Relaxed structures from a DFT study of these cases:
- interstitial Cl in AuAl (P21/m)
- Cl on Al's site in AuAl (P21/m)
- off-center Cl on Au's site in AuAl (P21/m)

They can include metastable forms and reference structures, such as a clean host or a free molecule. Learned potentials proposed many of the starting structures, and made any amorphous part.

A periodic cell (Al120Au120Cl), relaxed in r2SCAN:
241
Lattice="-5.8495 10.2845 -12.6805 5.8495 10.2845 12.6805 12.8921 10.2845 -6.3193" pbc="T T T"
Al 7.511 21.426 -17.83
Au 1.799 16.301 -15.797
Au 5.754 17.977 -15.816
Au 8.121 19.714 -15.792
Al 3.367 18.02 -14.703
Al 6.36 16.245 -13.788
Al 6.39 19.696 -13.787
Au 2.454 16.254 -12.822
Au 8.78 16.253 -12.758
Au 8.794 19.686 -12.769
Au 8.794 23.166 -12.769
Au 4.839 14.53 -12.555
Au 4.857 17.987 -12.574
Au -1.46 14.542 -12.469
Al 7.245 14.526 -11.561
Al 0.965 14.551 -11.504
Al 7.281 17.98 -11.528
Al 7.294 21.426 -11.54
Al 3.886 16.289 -10.668
Al 3.992 19.707 -10.654
Al -2.398 9.439 -10.584
Al -2.398 12.844 -10.584
Al 3.884 12.851 -10.605
Al 10.275 16.226 -10.598
Al 10.256 19.687 -10.616
Al 10.256 23.165 -10.616
Al 10.275 26.626 -10.598
Au -0.817 11.142 -9.479
Au 5.457 11.142 -9.482
Au 1.529 12.861 -9.452
Au -0.834 14.597 -9.493
Au 5.432 14.615 -9.529
Au 7.888 16.232 -9.505
Au 1.531 16.29 -9.489
Au 5.542 17.966 -9.55
Au 7.886 19.715 -9.472
Au 5.541 21.426 -9.532
Au 7.886 23.137 -9.472
Au 7.728 12.967 -9.424
Al 3.208 17.935 -8.45
Al -3.212 7.676 -8.375
Al -3.189 11.142 -8.353
Al 3.103 14.596 -8.365
Al 9.444 17.965 -8.392
Al 9.478 21.426 -8.378
Al 9.444 24.887 -8.392
Al 3.102 11.142 -8.345
Al 9.469 14.55 -8.32
Al 8.995 11.142 -8.173
Al 6.148 16.252 -7.492
Al -0.25 16.358 -7.457
Al 6.083 19.713 -7.474
Al 6.083 23.139 -7.474
Al -0.22 9.4 -7.444
Al 6.047 9.388 -7.41
Al -0.22 12.883 -7.444
Al 6.047 12.895 -7.41
Au 2.274 19.541 -6.608
Au 8.517 19.714 -6.47
Au 8.517 23.138 -6.47
Au 2.194 9.398 -6.43
Au 2.194 12.885 -6.43
Au 2.17 16.327 -6.449
Au 8.539 16.262 -6.447
Au 8.484 9.36 -6.329
Au 8.484 12.923 -6.329
Au -1.726 7.671 -6.219
Au 4.564 7.66 -6.199
Au -1.718 11.142 -6.213
Au 4.569 11.142 -6.191
Au -1.726 14.612 -6.219
Au 4.564 14.623 -6.199
Au 4.655 17.931 -6.227
Au 10.914 17.977 -6.24
Au 4.566 21.426 -6.166
Au 10.919 21.426 -6.209
Au 10.914 24.875 -6.24
Au 10.911 11.142 -6.132
Au 10.93 14.569 -6.148
Au 10.93 28.283 -6.148
Al 13.312 17.965 -5.251
Al 13.312 24.887 -5.251
Al 0.684 7.662 -5.187
Al 0.699 11.142 -5.208
Al 6.979 11.142 -5.19
Al 0.684 14.621 -5.187
Al 7.053 17.989 -5.203
Al 0.688 18.082 -5.188
Al 7.015 21.426 -5.202
Al 13.344 21.426 -5.199
Al 7.053 24.863 -5.203
Al 6.954 7.639 -5.148
Al 6.954 14.644 -5.148
Al 13.355 14.586 -5.134
Al 13.355 28.266 -5.134
Al 3.663 5.999 -4.285
Al 3.666 9.404 -4.279
Al 3.666 12.879 -4.279
Al 3.663 16.284 -4.285
Al 9.985 16.277 -4.268
Al 3.751 19.599 -4.291
Al 9.995 19.707 -4.311
Al 9.995 23.145 -4.311
Al 9.985 26.575 -4.268
Al 10.037 9.431 -4.242
Al 10.037 12.852 -4.242
Au -1.088 4.145 -3.184
Au -1.057 7.679 -3.184
Au 1.29 9.43 -3.16
Au 7.633 9.437 -3.162
Au -1.066 11.142 -3.209
Au 5.246 11.142 -3.179
Au 7.633 12.846 -3.162
Au 1.29 12.853 -3.16
Au -1.057 14.604 -3.184
Au 5.329 17.954 -3.179
Au 11.557 17.986 -3.19
Au -1.088 18.138 -3.184
Au 13.927 19.555 -3.202
Au 5.27 21.426 -3.17
Au 11.608 21.426 -3.215
Au 13.927 23.297 -3.202
Au 11.557 24.866 -3.19
Au 1.299 5.923 -3.147
Au 5.243 7.71 -3.127
Au 11.615 11.142 -3.122
Au 13.97 12.853 -3.111
Au 5.243 14.573 -3.127
Au 11.603 14.59 -3.135
Au 7.648 16.266 -3.116
Au 13.97 16.348 -3.111
Au 1.299 16.36 -3.147
Au 7.644 19.729 -3.146
Au 7.644 23.123 -3.146
Au 13.97 26.504 -3.111
Au 1.416 19.557 -3.001
Al 2.879 11.142 -2.055
Al 2.892 21.426 -2.052
Al 3.037 4.366 -1.961
Al 2.839 7.693 -2.049
Al 9.218 11.142 -2.024
Al 9.217 14.547 -2.022
Al 2.839 14.59 -2.049
Al 3.037 17.917 -1.961
Al 9.225 18.022 -2.04
Al 9.254 21.426 -2.041
Al 9.225 24.83 -2.04
Al -0.47 5.942 -1.16
Al -0.473 9.429 -1.157
Al -0.473 12.854 -1.157
Al -0.47 16.341 -1.16
Al -0.413 2.618 -1.066
Al 5.88 5.944 -1.104
Al 5.895 9.446 -1.139
Al 5.895 12.837 -1.139
Al 12.239 12.871 -1.107
Al 5.88 16.339 -1.104
Al 12.21 16.323 -1.108
Al -0.413 19.665 -1.066
Al 5.884 19.719 -1.123
Al 12.203 19.744 -1.148
Al 5.884 23.133 -1.123
Al 12.203 23.109 -1.148
Au 1.985 2.577 -0.058
Au 1.963 5.981 -0.118
Au 1.947 9.423 -0.144
Au 8.306 9.442 -0.097
Au 8.306 12.841 -0.097
Au 1.947 12.86 -0.144
Au 1.963 16.303 -0.118
Au 8.304 16.314 -0.141
Au 14.629 16.315 -0.077
Au 1.985 19.706 -0.058
Au 8.293 19.737 -0.108
Au 14.607 19.762 -0.114
Au 8.293 23.115 -0.108
Au 14.607 23.09 -0.114
Au 4.37 7.706 0.072
Au 4.347 11.142 0.095
Au 10.723 11.142 0.108
Au 4.37 14.577 0.072
Au 10.707 14.58 0.107
Au 10.688 18.037 0.126
Au 4.368 21.426 0.135
Au 10.696 21.426 0.149
Au 4.39 18.026 0.211
Al 6.798 7.684 1.087
Al 6.767 11.142 1.136
Al 6.798 14.599 1.087
Al 13.095 18.041 1.12
Al 13.131 14.587 1.152
Al 6.814 18.016 1.176
Al 6.77 21.426 1.169
Al 13.089 21.426 1.2
Al 3.414 6.002 2.04
Al 3.438 9.389 1.989
Al 3.438 12.895 1.989
Al 9.841 12.86 2.026
Al 3.414 16.281 2.04
Al 9.735 16.278 2.013
Al 9.734 19.717 2.075
Al 15.891 19.768 2.14
Al 15.891 23.084 2.14
Au 5.046 7.698 3.071
Au 7.455 9.41 3.098
Au 5.035 11.142 3.083
Au 7.455 12.873 3.098
Au 5.046 14.585 3.071
Au 11.392 14.602 3.131
Au 7.38 16.278 3.192
Au 13.737 16.336 3.175
Au 5.015 17.97 3.188
Au 11.281 17.953 3.152
Au 7.378 19.706 3.228
Au 13.578 19.601 3.256
Au 17.148 21.426 3.693
Al 2.389 11.142 4.001
Al 9.058 14.632 4.23
Al 2.638 4.322 4.306
Al 2.737 7.732 4.335
Al 9.018 11.142 4.273
Al 2.737 14.551 4.335
Al 8.952 17.971 4.316
Al 15.318 18.018 4.361
Al 5.717 9.273 5.08
Al 5.717 13.01 5.08
Al 5.599 16.209 5.223
Al 11.998 16.316 5.188
Au 4.017 11.142 5.754
Au 8.124 13.026 6.073
Au 8.019 16.24 6.232
Au 14.389 16.306 6.234
Au 4.111 7.822 6.544
Au 4.111 14.461 6.544
Au 10.504 14.636 6.454
Al 6.537 14.485 7.492
Cl 5.543 11.142 7.672
Al 7.712 11.142 7.717
Al 9.6 12.969 8.389
Au 11.178 14.613 9.501
Au 7.266 13.01 9.68

A periodic cell (Al120Au120Cl), relaxed in r2SCAN:
241
Lattice="-5.8495 10.2845 -12.6805 5.8495 10.2845 12.6805 12.8921 10.2845 -6.3193" pbc="T T T"
Al 7.483 21.426 -17.809
Au 1.791 16.289 -15.788
Au 5.745 17.96 -15.8
Au 8.108 19.701 -15.768
Al 3.358 18.011 -14.701
Al 6.356 16.246 -13.786
Al 6.373 19.702 -13.772
Au 2.45 16.255 -12.806
Au 8.78 16.268 -12.759
Au 8.784 19.686 -12.756
Au 8.784 23.166 -12.756
Au 4.835 14.527 -12.559
Au 4.851 17.985 -12.569
Au -1.475 14.544 -12.445
Al 7.251 14.543 -11.579
Al 0.956 14.534 -11.524
Al 7.27 17.974 -11.515
Al 7.284 21.426 -11.532
Al 3.902 16.274 -10.662
Al -2.421 9.434 -10.572
Al -2.421 12.849 -10.572
Al 3.887 12.843 -10.626
Al 10.247 16.255 -10.585
Al 3.954 19.702 -10.632
Al 10.255 19.695 -10.612
Al 10.255 23.157 -10.612
Al 10.247 26.597 -10.585
Au -0.823 11.142 -9.486
Au 5.485 11.142 -9.498
Au 1.534 12.868 -9.462
Au 7.796 12.959 -9.516
Au -0.837 14.586 -9.491
Au 5.456 14.586 -9.538
Au 1.537 16.249 -9.507
Au 7.881 16.236 -9.487
Au 5.527 17.967 -9.538
Au 7.878 19.715 -9.48
Au 5.523 21.426 -9.53
Au 7.878 23.137 -9.48
Al 3.173 17.931 -8.459
Al -3.208 7.684 -8.362
Al 3.115 11.142 -8.371
Al 3.127 14.575 -8.369
Al 9.443 17.976 -8.379
Al 9.476 21.426 -8.386
Al 9.443 24.876 -8.379
Al -3.204 11.142 -8.348
Al 9.489 14.528 -8.34
Al 8.9 11.142 -8.122
Al -0.217 9.417 -7.454
Al 6.11 9.396 -7.452
Al -0.217 12.866 -7.454
Al 6.11 12.887 -7.452
Al 6.134 16.242 -7.489
Al -0.221 16.326 -7.463
Al 6.096 19.73 -7.482
Al 6.096 23.123 -7.482
Au 2.271 19.516 -6.562
Au 2.196 16.307 -6.461
Au 8.533 16.264 -6.458
Au 8.525 19.733 -6.476
Au 8.525 23.119 -6.476
Au 2.201 9.433 -6.442
Au 2.201 12.85 -6.442
Au 8.504 9.332 -6.314
Au 8.504 12.952 -6.314
Au 4.653 17.954 -6.258
Au -1.717 7.687 -6.215
Au 4.584 7.71 -6.211
Au -1.726 11.142 -6.212
Au 4.611 11.142 -6.224
Au -1.717 14.596 -6.215
Au 4.584 14.573 -6.211
Au 10.916 17.987 -6.22
Au 4.568 21.426 -6.181
Au 10.932 21.426 -6.216
Au 10.916 24.865 -6.22
Au 10.915 11.142 -6.133
Au 10.913 14.631 -6.116
Au 10.913 28.222 -6.116
Al 0.697 7.69 -5.206
Al 0.688 11.142 -5.198
Al 7.005 11.142 -5.198
Al 0.697 14.593 -5.206
Al 7.06 17.999 -5.233
Al 13.317 18.003 -5.208
Al 7.005 21.426 -5.204
Al 13.352 21.426 -5.194
Al 13.317 24.849 -5.208
Al 7.06 24.853 -5.233
Al 6.964 7.626 -5.146
Al 13.352 14.613 -5.125
Al 6.964 14.657 -5.146
Al 0.729 18.009 -5.137
Al 13.352 28.239 -5.125
Al 3.706 6.043 -4.314
Al 3.675 9.432 -4.29
Al 3.675 12.851 -4.29
Al 3.706 16.24 -4.314
Al 3.646 19.624 -4.315
Al 9.983 19.714 -4.31
Al 9.983 23.138 -4.31
Al 10.058 9.426 -4.234
Al 10.058 12.857 -4.234
Al 9.973 16.308 -4.25
Al 9.973 26.545 -4.25
Au 5.33 17.971 -3.252
Au -1.068 4.214 -3.167
Au -1.066 7.69 -3.186
Au 1.296 9.428 -3.159
Au 7.655 9.45 -3.165
Au -1.063 11.142 -3.193
Au 5.261 11.142 -3.17
Au 7.655 12.833 -3.165
Au 1.296 12.855 -3.159
Au -1.066 14.593 -3.186
Au 11.57 18.014 -3.177
Au -1.068 18.069 -3.167
Au 13.954 19.642 -3.17
Au 7.621 19.731 -3.152
Au 5.208 21.426 -3.227
Au 11.596 21.426 -3.214
Au 7.621 23.121 -3.152
Au 13.954 23.21 -3.17
Au 11.57 24.838 -3.177
Au 1.323 6.043 -3.15
Au 5.274 7.749 -3.136
Au 11.62 11.142 -3.113
Au 13.957 12.866 -3.087
Au 5.274 14.534 -3.136
Au 11.594 14.608 -3.12
Au 1.323 16.24 -3.15
Au 7.64 16.279 -3.108
Au 13.961 16.336 -3.102
Au 13.961 26.516 -3.102
Au 1.547 19.308 -2.852
Al 9.236 21.426 -2.059
Al 3.147 4.548 -1.954
Al 2.9 7.742 -2.037
Al 2.882 11.142 -2.049
Al 9.237 11.142 -2.012
Al 2.9 14.541 -2.037
Al 9.207 14.557 -2.021
Al 3.147 17.735 -1.954
Al 9.215 18.032 -2.033
Al 2.925 21.426 -1.976
Al 9.215 24.82 -2.033
Al 12.2 19.744 -1.151
Al 12.2 23.108 -1.151
Al 5.877 5.944 -1.113
Al -0.457 5.978 -1.147
Al -0.46 9.419 -1.148
Al 5.913 9.442 -1.129
Al 5.913 12.841 -1.129
Al -0.46 12.864 -1.148
Al 12.223 12.866 -1.092
Al -0.457 16.305 -1.147
Al 5.877 16.339 -1.113
Al 12.205 16.322 -1.105
Al 5.843 19.721 -1.143
Al 5.843 23.131 -1.143
Al -0.468 2.701 -1.039
Al -0.468 19.582 -1.039
Au 1.963 6.022 -0.1
Au 1.963 9.425 -0.134
Au 8.312 9.441 -0.093
Au 8.312 12.842 -0.093
Au 1.963 12.858 -0.134
Au 1.963 16.261 -0.1
Au 8.3 16.312 -0.126
Au 14.629 16.3 -0.078
Au 8.273 19.75 -0.127
Au 14.618 19.759 -0.138
Au 8.273 23.102 -0.127
Au 14.618 23.093 -0.138
Au 1.943 2.555 -0.021
Au 1.943 19.728 -0.021
Au 4.389 7.716 0.101
Au 4.371 11.142 0.097
Au 10.713 11.142 0.143
Au 4.389 14.567 0.101
Au 10.701 14.583 0.112
Au 10.684 18.041 0.121
Au 10.685 21.426 0.132
Au 4.375 18.024 0.235
Au 4.358 21.426 0.179
Al 6.813 7.699 1.111
Al 6.813 14.584 1.111
Al 13.101 18.025 1.101
Al 6.776 11.142 1.157
Al 13.119 14.593 1.165
Al 6.805 18.034 1.157
Al 6.767 21.426 1.174
Al 13.085 21.426 1.166
Al 3.439 9.41 2.013
Al 3.439 12.873 2.013
Al 9.804 12.866 2.049
Al 9.751 16.293 2.018
Al 3.405 6 2.06
Al 3.405 16.283 2.06
Al 9.736 19.724 2.055
Al 16.037 19.818 2.052
Al 16.037 23.034 2.052
Au 5.043 7.684 3.072
Au 5.006 11.142 3.13
Au 5.043 14.599 3.072
Au 11.376 14.6 3.142
Au 11.306 17.982 3.142
Au 7.423 9.43 3.159
Au 7.423 12.853 3.159
Au 7.386 16.319 3.173
Au 13.731 16.332 3.193
Au 5.012 17.981 3.189
Au 13.646 19.609 3.165
Au 7.383 19.7 3.219
Au 17.032 21.426 3.75
Al 2.567 11.142 4.16
Al 9.023 14.637 4.222
Al 2.642 4.315 4.319
Al 2.719 7.728 4.335
Al 9.022 11.142 4.308
Al 2.719 14.555 4.335
Al 8.977 17.992 4.312
Al 15.338 18.04 4.341
Al 5.59 9.221 5.094
Al 5.59 13.062 5.094
Al 5.629 16.241 5.217
Al 11.984 16.326 5.191
Au 8.12 13.052 6.118
Au 4.138 11.142 6.182
Au 8.045 16.261 6.219
Au 14.383 16.304 6.222
Au 10.503 14.614 6.422
Au 4.123 7.738 6.566
Al 6.662 11.142 6.59
Au 4.123 14.545 6.566
Al 6.579 14.559 7.543
Al 9.495 12.943 8.365
Cl 6.366 11.142 8.73
Au 11.179 14.596 9.429
Au 7.396 13.259 9.829

A periodic cell (Al119Au120Cl), relaxed in r2SCAN:
240
Lattice="-5.8495 10.2845 -12.6805 5.8495 10.2845 12.6805 12.8921 10.2845 -6.3193" pbc="T T T"
Au 8.11 19.712 -15.881
Au 1.764 16.261 -15.806
Au 5.711 17.962 -15.809
Al 3.334 17.988 -14.708
Al 6.377 19.712 -13.853
Al 6.334 16.26 -13.758
Au 2.439 16.283 -12.778
Au 8.777 19.712 -12.805
Au 8.76 16.27 -12.747
Au 8.76 23.154 -12.747
Au -1.495 14.557 -12.571
Au 4.836 18.025 -12.565
Au 4.839 14.54 -12.525
Al 7.263 14.522 -11.515
Al 0.928 14.559 -11.543
Al 7.245 18.021 -11.542
Al 7.245 21.403 -11.542
Al -2.482 12.871 -10.66
Al 3.914 12.834 -10.608
Al 3.926 16.291 -10.637
Al 10.26 16.292 -10.613
Al 3.902 19.712 -10.633
Al 10.227 19.712 -10.631
Al 10.26 23.132 -10.613
Al 10.155 26.528 -10.643
Al -2.262 9.427 -10.483
Au 5.499 11.114 -9.494
Au -0.825 11.24 -9.494
Au 1.557 12.863 -9.473
Au -0.832 14.538 -9.542
Au 5.509 14.564 -9.522
Au 1.542 16.276 -9.505
Au 7.872 16.296 -9.508
Au 5.495 18.008 -9.518
Au 7.869 19.712 -9.488
Au 5.495 21.416 -9.518
Au 7.872 23.127 -9.508
Au 7.873 12.815 -9.422
Al -3.22 7.689 -8.372
Al 3.127 11.14 -8.356
Al -3.22 11.166 -8.372
Al 3.144 14.574 -8.384
Al 9.449 14.594 -8.374
Al 3.121 18.002 -8.393
Al 9.46 18 -8.373
Al 9.46 21.424 -8.373
Al 9.449 24.83 -8.374
Al 9.541 11.133 -8.309
Al -0.22 9.427 -7.478
Al 6.064 12.864 -7.459
Al -0.214 16.264 -7.504
Al 6.134 16.276 -7.49
Al 6.119 19.712 -7.464
Al 6.134 23.148 -7.49
Al 6.157 9.427 -7.45
Al -0.202 12.884 -7.436
Au 8.467 12.945 -6.455
Au 2.201 16.286 -6.48
Au 2.206 19.712 -6.479
Au 8.54 19.712 -6.456
Au 8.467 26.479 -6.455
Au 2.197 9.427 -6.447
Au 8.565 9.427 -6.433
Au 2.208 12.869 -6.435
Au 8.52 16.299 -6.439
Au 8.52 23.124 -6.439
Au -1.724 7.712 -6.227
Au 4.604 7.731 -6.204
Au -1.724 11.143 -6.227
Au 4.604 11.124 -6.204
Au -1.722 14.586 -6.2
Au 4.587 14.605 -6.211
Au 10.92 14.622 -6.208
Au 4.608 17.973 -6.245
Au 10.931 17.969 -6.212
Au 4.608 21.451 -6.245
Au 10.931 21.455 -6.212
Au 10.92 24.802 -6.208
Au 10.833 11.255 -6.033
Au 10.833 28.169 -6.033
Al 0.659 17.962 -5.258
Al 0.691 7.716 -5.2
Al 7.038 7.697 -5.2
Al 0.691 11.139 -5.2
Al 7.038 11.157 -5.2
Al 0.706 14.606 -5.175
Al 6.983 14.611 -5.175
Al 13.347 14.554 -5.197
Al 7.018 18.007 -5.196
Al 13.342 17.987 -5.193
Al 7.018 21.417 -5.196
Al 13.342 21.436 -5.193
Al 6.983 24.813 -5.175
Al 13.347 24.87 -5.197
Al 13.295 11.288 -5.11
Al 13.295 28.135 -5.11
Al 3.841 19.712 -4.364
Al 3.684 5.988 -4.287
Al 3.668 9.427 -4.283
Al 10 9.427 -4.254
Al 3.684 12.867 -4.287
Al 9.952 12.932 -4.269
Al 3.651 16.299 -4.289
Al 10.003 16.293 -4.267
Al 9.999 19.712 -4.298
Al 10.003 23.131 -4.267
Al 9.952 26.492 -4.269
Au 1.499 19.712 -3.446
Au -1.104 17.841 -3.28
Au -1.069 4.269 -3.188
Au 1.302 6.002 -3.163
Au -1.063 7.736 -3.191
Au 5.265 7.712 -3.191
Au -1.063 11.119 -3.191
Au 5.265 11.143 -3.191
Au 1.302 12.853 -3.163
Au -1.069 14.586 -3.188
Au 5.248 14.594 -3.165
Au 11.584 14.577 -3.162
Au 5.291 17.962 -3.169
Au 11.591 18.012 -3.175
Au 11.591 21.412 -3.175
Au 5.291 21.462 -3.169
Au 11.584 24.847 -3.162
Au 1.313 9.427 -3.135
Au 7.623 9.427 -3.146
Au 11.561 11.177 -3.128
Au 7.613 12.878 -3.125
Au 13.942 12.899 -3.067
Au 1.315 16.339 -3.13
Au 7.65 16.283 -3.136
Au 13.957 16.268 -3.147
Au 7.638 19.712 -3.137
Au 13.946 19.712 -3.142
Au 7.65 23.141 -3.136
Au 13.957 23.156 -3.147
Au 13.942 26.525 -3.067
Al 2.87 4.272 -2.052
Al 2.87 14.583 -2.052
Al 2.899 7.704 -2.041
Al 2.899 11.151 -2.041
Al 9.184 11.151 -2.027
Al 9.223 14.581 -2.002
Al 9.233 18.008 -2.024
Al 2.922 18.088 -2.038
Al 2.922 21.336 -2.038
Al 9.233 21.416 -2.024
Al 9.223 24.843 -2.002
Al -0.434 5.993 -1.161
Al -0.434 12.862 -1.161
Al -0.521 2.538 -1.128
Al 5.864 6 -1.127
Al -0.465 9.427 -1.125
Al 5.864 9.427 -1.133
Al 5.864 12.855 -1.127
Al 12.183 12.879 -1.077
Al -0.521 16.317 -1.128
Al 5.892 16.28 -1.119
Al 12.192 16.302 -1.129
Cl -0.088 19.712 -1.088
Al 5.872 19.712 -1.123
Al 12.224 19.712 -1.101
Al 5.892 23.144 -1.119
Al 12.192 23.122 -1.129
Au 1.942 2.527 -0.18
Au 1.942 16.328 -0.18
Au 1.969 5.991 -0.119
Au 1.955 9.427 -0.124
Au 8.276 9.427 -0.108
Au 1.969 12.864 -0.119
Au 8.289 12.856 -0.097
Au 8.293 16.304 -0.094
Au 14.609 16.304 -0.135
Au 8.283 19.712 -0.106
Au 8.293 23.12 -0.094
Au 14.609 23.12 -0.135
Au 14.627 19.712 -0.044
Au 4.356 7.712 0.124
Au 4.356 11.143 0.124
Au 10.686 11.114 0.116
Au 4.354 14.582 0.11
Au 4.378 17.974 0.124
Au 10.695 18.01 0.149
Au 10.695 21.414 0.149
Au 4.378 21.45 0.124
Au 10.688 14.6 0.156
Au 2.07 19.712 0.272
Al 6.764 7.712 1.142
Al 6.764 11.143 1.142
Al 6.778 14.581 1.137
Al 13.112 14.618 1.166
Al 6.778 18.007 1.169
Al 13.11 17.995 1.179
Al 6.778 21.417 1.169
Al 13.11 21.429 1.179
Al 3.438 5.984 2.042
Al 3.417 9.427 2.034
Al 9.775 12.849 2.043
Al 3.438 12.871 2.042
Al 3.367 16.268 2.02
Al 16.005 23.18 2.037
Al 9.764 16.305 2.073
Al 9.739 19.712 2.068
Al 16.183 19.712 2.089
Au 5.011 7.718 3.15
Au 5.011 11.137 3.15
Au 5.017 14.601 3.139
Au 7.38 9.427 3.173
Au 7.392 12.864 3.176
Au 11.358 14.575 3.159
Au 7.407 16.276 3.208
Au 5.025 17.899 3.187
Au 11.348 18.025 3.186
Au 7.369 19.712 3.22
Au 13.772 19.712 3.215
Au 13.722 16.324 3.259
Al 2.678 4.3 4.315
Al 2.629 7.722 4.27
Al 2.629 11.133 4.27
Al 8.97 11.137 4.288
Al 2.678 14.555 4.315
Al 8.994 14.565 4.297
Al 8.976 18 4.324
Al 15.391 18.006 4.371
Al 5.634 9.427 5.19
Al 5.635 12.875 5.177
Al 5.647 16.255 5.244
Al 11.913 16.275 5.222
Au 8.051 12.853 6.2
Au 8.057 16.27 6.245
Au 4.112 7.705 6.398
Au 4.112 11.15 6.398
Au 10.436 14.535 6.47
Au 4.128 14.553 6.481
Al 6.509 11.177 7.423
Al 6.556 14.534 7.505
Al 9.5 12.84 8.392
Au 4.746 11.298 9.4
Au 11.097 14.546 9.515
Au 7.165 12.8 9.551
